Relaxed structures: Pm-3m PrCd(100) on Pm-3m BaZrO3(100)

5 cells of PrCd(100) on 4 of BaZrO3(100), with [02-1] along [010]; the film is strained by −2.5% and −2.5% in the plane and +4.9% along its normal. The learned potential PET-MAD placed the film on the substrate, for up to three pairs of terminations. DFT then relaxed up to 6 Å on each side of the interface, with the rest of the substrate held and the rest of the film rigid, and the same atoms of each slab alone.

The interface (20 Ba, 15 Cd, 60 O, 15 Pr and 20 Zr atoms), relaxed in r2SCAN+rVV10:
130
Lattice="8.3894 0 0 0 8.3894 0 0 0 44.8" pbc="T T F"
O 2.089 2.092 6.787
O 6.283 2.092 6.787
O 2.089 6.287 6.787
O 6.283 6.287 6.787
Ba 0.007 0.002 6.937
Ba 4.201 0.002 6.937
Ba 0.007 4.197 6.937
Ba 4.201 4.197 6.937
Zr 2.098 2.097 8.828
Zr 6.293 2.097 8.828
Zr 2.098 6.291 8.828
Zr 6.293 6.291 8.828
O 4.193 2.091 8.854
O 8.388 2.091 8.854
O 2.095 4.192 8.854
O 6.29 4.192 8.854
O 4.193 6.285 8.854
O 8.388 6.285 8.854
O 2.095 8.387 8.854
O 6.29 8.387 8.854
Ba 0 -0.001 11.002
Ba 4.195 -0.001 11.002
O 2.097 2.096 10.979
O 6.292 2.096 10.979
Ba 0 4.194 11.002
Ba 4.195 4.194 11.002
O 2.097 6.29 10.979
O 6.292 6.29 10.979
O 2.097 0 13.068
O 6.292 0 13.068
O 0 2.097 13.068
Zr 2.097 2.097 13.068
O 4.195 2.097 13.068
Zr 6.292 2.097 13.068
O 2.097 4.195 13.068
O 6.292 4.195 13.068
O 0 6.292 13.068
Zr 2.097 6.292 13.068
O 4.195 6.292 13.068
Zr 6.292 6.292 13.068
Ba 0 0 15.166
Ba 4.195 0 15.166
O 2.097 2.097 15.166
O 6.292 2.097 15.166
Ba 0 4.195 15.166
Ba 4.195 4.195 15.166
O 2.097 6.292 15.166
O 6.292 6.292 15.166
O 2.097 0 17.263
O 6.292 0 17.263
O 0 2.097 17.263
Zr 2.097 2.097 17.263
O 4.195 2.097 17.263
Zr 6.292 2.097 17.263
O 2.097 4.195 17.263
O 6.292 4.195 17.263
O 0 6.292 17.263
Zr 2.097 6.292 17.263
O 4.195 6.292 17.263
Zr 6.292 6.292 17.263
Ba 0 0 19.36
Ba 4.195 0 19.36
O 2.097 2.097 19.36
O 6.292 2.097 19.36
Ba 0 4.195 19.36
Ba 4.195 4.195 19.36
O 2.097 6.292 19.36
O 6.292 6.292 19.36
O 2.088 0 21.432
O 4.194 2.101 21.448
O 6.297 0.001 21.453
Zr 2.102 2.089 21.471
Zr 6.285 2.093 21.453
O 8.387 2.105 21.495
O 2.091 4.193 21.496
O 6.294 4.194 21.479
O 0 6.283 21.477
Zr 2.099 6.297 21.454
O 4.194 6.287 21.457
Zr 6.289 6.295 21.466
Ba 0.008 4.189 23.468
Ba 4.182 4.196 23.498
O 2.124 6.363 23.548
Ba 0.013 8.388 23.502
Ba 4.18 8.384 23.521
O 2.145 2.024 23.572
O 6.239 2.067 23.558
O 6.27 6.33 23.567
O 2.086 4.193 25.507
Zr 6.277 2.078 25.648
O 8.371 2.052 25.611
O 6.228 4.187 25.606
O 0.001 6.342 25.642
Zr 2.081 2.105 25.733
Zr 2.099 6.283 25.66
O 4.185 6.298 25.738
Zr 6.283 6.291 25.688
O 6.245 0 25.777
O 4.188 2.062 25.817
O 2.103 8.383 25.786
Pr 8.304 4.243 27.203
Pr 4.249 4.178 27.369
Pr 0.002 8.364 27.381
Pr 4.163 8.353 27.465
Cd 2.122 5.92 28.824
Cd 6.594 2.212 28.933
Cd 6.297 6.209 29.194
Pr 1.649 2.812 29.539
Cd 1.506 8.159 30.206
Cd 4.342 1.153 30.322
Pr 5.495 3.754 31.598
Pr 0.28 5.391 31.644
Pr 7.123 0.278 31.695
Pr 3.858 6.688 31.695
Pr 2.129 1.909 32.383
Cd 4.62 1.093 33.87
Cd 7.975 2.771 33.87
Cd 2.942 4.449 33.87
Cd 6.298 6.127 33.87
Cd 1.264 7.805 33.87
Pr 7.133 0.245 35.941
Pr 2.099 1.923 35.941
Pr 5.455 3.601 35.941
Pr 0.421 5.278 35.941
Pr 3.777 6.956 35.941
Cd 4.618 1.085 37.905
Cd 7.974 2.763 37.905
Cd 2.94 4.441 37.905
Cd 6.296 6.119 37.905
Cd 1.263 7.797 37.905

The strained slab of Pm-3m PrCd(100) alone (15 Cd and 15 Pr atoms), relaxed in r2SCAN+rVV10:
30
Lattice="8.3894 0 0 0 8.3894 0 0 0 24" pbc="T T F"
Pr 7.081 0.256 7.275
Pr 2.046 1.939 7.268
Pr 5.406 3.613 7.268
Pr 0.371 5.295 7.274
Pr 3.726 6.97 7.268
Cd 4.561 1.099 9.092
Cd 7.92 2.776 9.094
Cd 2.89 4.453 9.094
Cd 6.239 6.128 9.097
Cd 1.213 7.813 9.094
Pr 7.081 0.258 11.073
Pr 2.047 1.938 11.075
Pr 5.404 3.612 11.075
Pr 0.371 5.293 11.073
Pr 3.726 6.971 11.075
Cd 4.565 1.099 13.051
Cd 7.921 2.777 13.051
Cd 2.887 4.454 13.051
Cd 6.243 6.132 13.051
Cd 1.209 7.81 13.051
Pr 7.078 0.25 15.123
Pr 2.045 1.928 15.123
Pr 5.4 3.606 15.123
Pr 0.367 5.284 15.123
Pr 3.722 6.961 15.123
Cd 4.563 1.091 17.086
Cd 7.919 2.768 17.086
Cd 2.885 4.446 17.086
Cd 6.241 6.124 17.086
Cd 1.208 7.802 17.086

The interface (20 Ba, 15 Cd, 60 O, 15 Pr and 20 Zr atoms), relaxed in r2SCAN+rVV10:
130
Lattice="8.3894 0 0 0 8.3894 0 0 0 44.8" pbc="T T F"
O 0.002 2.095 6.541
O 4.197 2.095 6.541
O 2.101 4.192 6.542
O 6.295 4.192 6.542
O 0.002 6.289 6.541
O 4.197 6.289 6.541
O 2.101 8.387 6.542
O 6.295 8.387 6.542
Zr 2.095 2.093 6.568
Zr 6.29 2.093 6.568
Zr 2.095 6.288 6.568
Zr 6.29 6.288 6.568
Ba 4.193 4.192 8.476
Ba 8.387 4.192 8.476
Ba 4.193 8.387 8.476
Ba 8.387 8.387 8.476
O 2.1 2.096 8.551
O 6.294 2.096 8.551
O 2.1 6.29 8.551
O 6.294 6.29 8.551
O 0.001 2.095 10.662
Zr 2.095 2.096 10.671
O 4.196 2.095 10.662
Zr 6.29 2.096 10.671
O 2.1 4.194 10.663
O 6.295 4.194 10.663
O 0.001 6.289 10.662
Zr 2.095 6.291 10.671
O 4.196 6.289 10.662
Zr 6.29 6.291 10.671
O 2.1 8.388 10.663
O 6.295 8.388 10.663
Ba 0 0 12.746
Ba 4.195 0 12.746
O 2.097 2.097 12.746
O 6.292 2.097 12.746
Ba 0 4.195 12.746
Ba 4.195 4.195 12.746
O 2.097 6.292 12.746
O 6.292 6.292 12.746
O 2.097 0 14.843
O 6.292 0 14.843
O 0 2.097 14.843
Zr 2.097 2.097 14.843
O 4.195 2.097 14.843
Zr 6.292 2.097 14.843
O 2.097 4.195 14.843
O 6.292 4.195 14.843
O 0 6.292 14.843
Zr 2.097 6.292 14.843
O 4.195 6.292 14.843
Zr 6.292 6.292 14.843
Ba 0 0 16.941
Ba 4.195 0 16.941
O 2.097 2.097 16.941
O 6.292 2.097 16.941
Ba 0 4.195 16.941
Ba 4.195 4.195 16.941
O 2.097 6.292 16.941
O 6.292 6.292 16.941
O 2.097 0 19.038
O 6.292 0 19.038
O 0 2.097 19.038
Zr 2.097 2.097 19.038
O 4.195 2.097 19.038
Zr 6.292 2.097 19.038
O 2.097 4.195 19.038
O 6.292 4.195 19.038
O 0 6.292 19.038
Zr 2.097 6.292 19.038
O 4.195 6.292 19.038
Zr 6.292 6.292 19.038
Ba 4.196 -0.001 21.11
O 2.082 2.096 21.135
O 6.29 2.119 21.131
Ba 4.198 4.196 21.113
Ba 8.388 4.197 21.111
O 2.099 6.275 21.135
O 6.311 6.294 21.131
Ba 0 8.388 21.113
O 6.296 0.014 23.191
Zr 2.091 2.093 23.249
O 4.184 2.101 23.206
Zr 6.287 2.104 23.247
O 8.381 2.084 23.234
O 2.112 4.185 23.241
O 6.278 4.207 23.233
O 0.013 6.306 23.236
O 4.206 6.292 23.199
O 2.097 8.379 23.207
Zr 2.108 6.283 23.251
Zr 6.299 6.303 23.254
Ba 4.196 8.385 25.12
Ba 4.223 4.196 25.172
Ba 8.369 4.209 25.176
Ba 8.388 8.378 25.165
O 6.214 2.118 25.342
O 6.31 6.393 25.343
O 2.076 2.018 25.355
O 2.19 6.272 25.356
Pr 1.951 1.748 27.734
Pr 2.527 6.09 27.75
Pr 5.914 2.117 27.756
Pr 6.402 6.788 27.803
Pr 8.246 4.302 29.045
Cd 4.063 0.022 29.717
Cd 5.151 4.763 29.751
Cd 0.741 7.229 29.964
Cd 7.73 1.317 30.162
Cd 2.711 3.363 30.276
Pr 6.531 7.285 31.906
Pr 5.199 2.38 32.006
Pr 3.227 5.976 32.034
Pr 1.772 0.876 32.17
Pr 8.387 4.205 32.202
Cd 7.558 1.639 34.108
Cd 2.524 3.317 34.108
Cd 5.88 4.995 34.108
Cd 0.846 6.673 34.108
Cd 4.202 8.351 34.108
Pr 1.681 0.79 36.18
Pr 5.037 2.468 36.18
Pr 0.004 4.146 36.18
Pr 3.359 5.824 36.18
Pr 6.715 7.502 36.18
Cd 7.556 1.631 38.144
Cd 2.522 3.309 38.144
Cd 5.878 4.987 38.144
Cd 0.845 6.665 38.144
Cd 4.2 8.343 38.144

The interface (20 Ba, 15 Cd, 60 O, 15 Pr and 20 Zr atoms), relaxed in r2SCAN+rVV10:
130
Lattice="8.3894 0 0 0 8.3894 0 0 0 44.8" pbc="T T F"
O 2.089 2.092 6.705
O 6.283 2.092 6.705
O 2.089 6.287 6.705
O 6.283 6.287 6.705
Ba 0.007 0.002 6.855
Ba 4.201 0.002 6.855
Ba 0.007 4.197 6.855
Ba 4.201 4.197 6.855
Zr 2.098 2.097 8.746
Zr 6.293 2.097 8.746
Zr 2.098 6.291 8.746
Zr 6.293 6.291 8.746
O 4.193 2.091 8.772
O 8.388 2.091 8.772
O 2.095 4.192 8.772
O 6.29 4.192 8.772
O 4.193 6.285 8.772
O 8.388 6.285 8.772
O 2.095 8.387 8.772
O 6.29 8.387 8.772
Ba 0 -0.001 10.92
Ba 4.195 -0.001 10.92
O 2.097 2.096 10.897
O 6.292 2.096 10.897
Ba 0 4.194 10.92
Ba 4.195 4.194 10.92
O 2.097 6.29 10.897
O 6.292 6.29 10.897
O 2.097 0 12.986
O 6.292 0 12.986
O 0 2.097 12.986
Zr 2.097 2.097 12.986
O 4.195 2.097 12.986
Zr 6.292 2.097 12.986
O 2.097 4.195 12.986
O 6.292 4.195 12.986
O 0 6.292 12.986
Zr 2.097 6.292 12.986
O 4.195 6.292 12.986
Zr 6.292 6.292 12.986
Ba 0 0 15.084
Ba 4.195 0 15.084
O 2.097 2.097 15.084
O 6.292 2.097 15.084
Ba 0 4.195 15.084
Ba 4.195 4.195 15.084
O 2.097 6.292 15.084
O 6.292 6.292 15.084
O 2.097 0 17.181
O 6.292 0 17.181
O 0 2.097 17.181
Zr 2.097 2.097 17.181
O 4.195 2.097 17.181
Zr 6.292 2.097 17.181
O 2.097 4.195 17.181
O 6.292 4.195 17.181
O 0 6.292 17.181
Zr 2.097 6.292 17.181
O 4.195 6.292 17.181
Zr 6.292 6.292 17.181
Ba 0 0 19.279
Ba 4.195 0 19.279
O 2.097 2.097 19.279
O 6.292 2.097 19.279
Ba 0 4.195 19.279
Ba 4.195 4.195 19.279
O 2.097 6.292 19.279
O 6.292 6.292 19.279
O 4.192 2.091 21.349
O 6.284 4.193 21.341
O 0 6.288 21.341
O 2.092 0.004 21.373
Zr 2.099 2.104 21.363
Zr 6.286 2.103 21.361
O 8.386 2.105 21.385
O 2.103 4.197 21.359
Zr 2.096 6.29 21.36
O 4.194 6.299 21.389
Zr 6.293 6.285 21.365
O 6.294 8.388 21.39
Ba 4.192 0.005 23.512
O 2.118 2.134 23.483
O 6.244 2.146 23.477
Ba 4.197 4.199 23.539
Ba 8.384 4.204 23.529
O 6.349 6.219 23.476
O 2.047 6.284 23.471
Ba 8.389 8.379 23.474
O 4.213 6.321 25.358
O 6.328 8.377 25.395
O 2.039 0.019 25.473
Zr 6.258 2.023 25.491
O 8.376 2.005 25.476
Zr 2.037 2.142 25.5
O 4.162 2.061 25.52
O 2.052 4.231 25.503
O 6.35 4.163 25.54
Zr 6.331 6.265 25.507
O 0.002 6.413 25.544
Zr 2.147 6.36 25.488
Cd 0.093 8.351 27.372
Cd 3.807 1.98 28.027
Cd 6.474 3.717 28.024
Cd 2.238 4.736 28.074
Cd 5.032 6.464 28.315
Pr 6.185 0.83 29.832
Pr 0.926 2.383 29.8
Pr 7.857 5.985 29.78
Pr 2.538 7.642 29.784
Pr 4.343 4.12 30.335
Cd 5.229 6.812 31.881
Cd 3.486 1.522 31.967
Cd 7.011 3.367 31.979
Cd 1.739 5.066 31.961
Cd 0.178 8.371 32.027
Pr 6.045 0.829 33.934
Pr 1.011 2.506 33.934
Pr 4.367 4.184 33.934
Pr 7.723 5.862 33.934
Pr 2.689 7.54 33.934
Cd 3.53 1.665 36.069
Cd 6.886 3.343 36.069
Cd 1.852 5.021 36.069
Cd 5.208 6.699 36.069
Cd 0.174 8.377 36.069
Pr 6.044 0.822 37.998
Pr 1.011 2.5 37.998
Pr 4.366 4.178 37.998
Pr 7.722 5.856 37.998
Pr 2.689 7.534 37.998

The strained slab of Pm-3m PrCd(100) alone (15 Cd and 15 Pr atoms), relaxed in r2SCAN+rVV10:
30
Lattice="8.3894 0 0 0 8.3894 0 0 0 24" pbc="T T F"
Cd 0.14 0.014 6.995
Cd 3.496 1.692 6.995
Cd 6.851 3.37 6.995
Cd 1.818 5.048 6.995
Cd 5.173 6.726 6.995
Pr 6.012 0.853 8.954
Pr 0.978 2.531 8.954
Pr 4.334 4.208 8.954
Pr 7.69 5.886 8.954
Pr 2.656 7.564 8.954
Cd 0.139 0.016 11.026
Cd 3.495 1.694 11.026
Cd 6.851 3.372 11.026
Cd 1.817 5.05 11.026
Cd 5.173 6.728 11.026
Pr 6.01 0.855 13.023
Pr 0.976 2.533 13.023
Pr 4.332 4.211 13.023
Pr 7.688 5.888 13.023
Pr 2.654 7.566 13.023
Cd 0.139 0.014 15.159
Cd 3.495 1.692 15.159
Cd 6.851 3.369 15.159
Cd 1.817 5.047 15.159
Cd 5.173 6.725 15.159
Pr 6.009 0.849 17.087
Pr 0.975 2.526 17.087
Pr 4.331 4.204 17.087
Pr 7.687 5.882 17.087
Pr 2.653 7.56 17.087
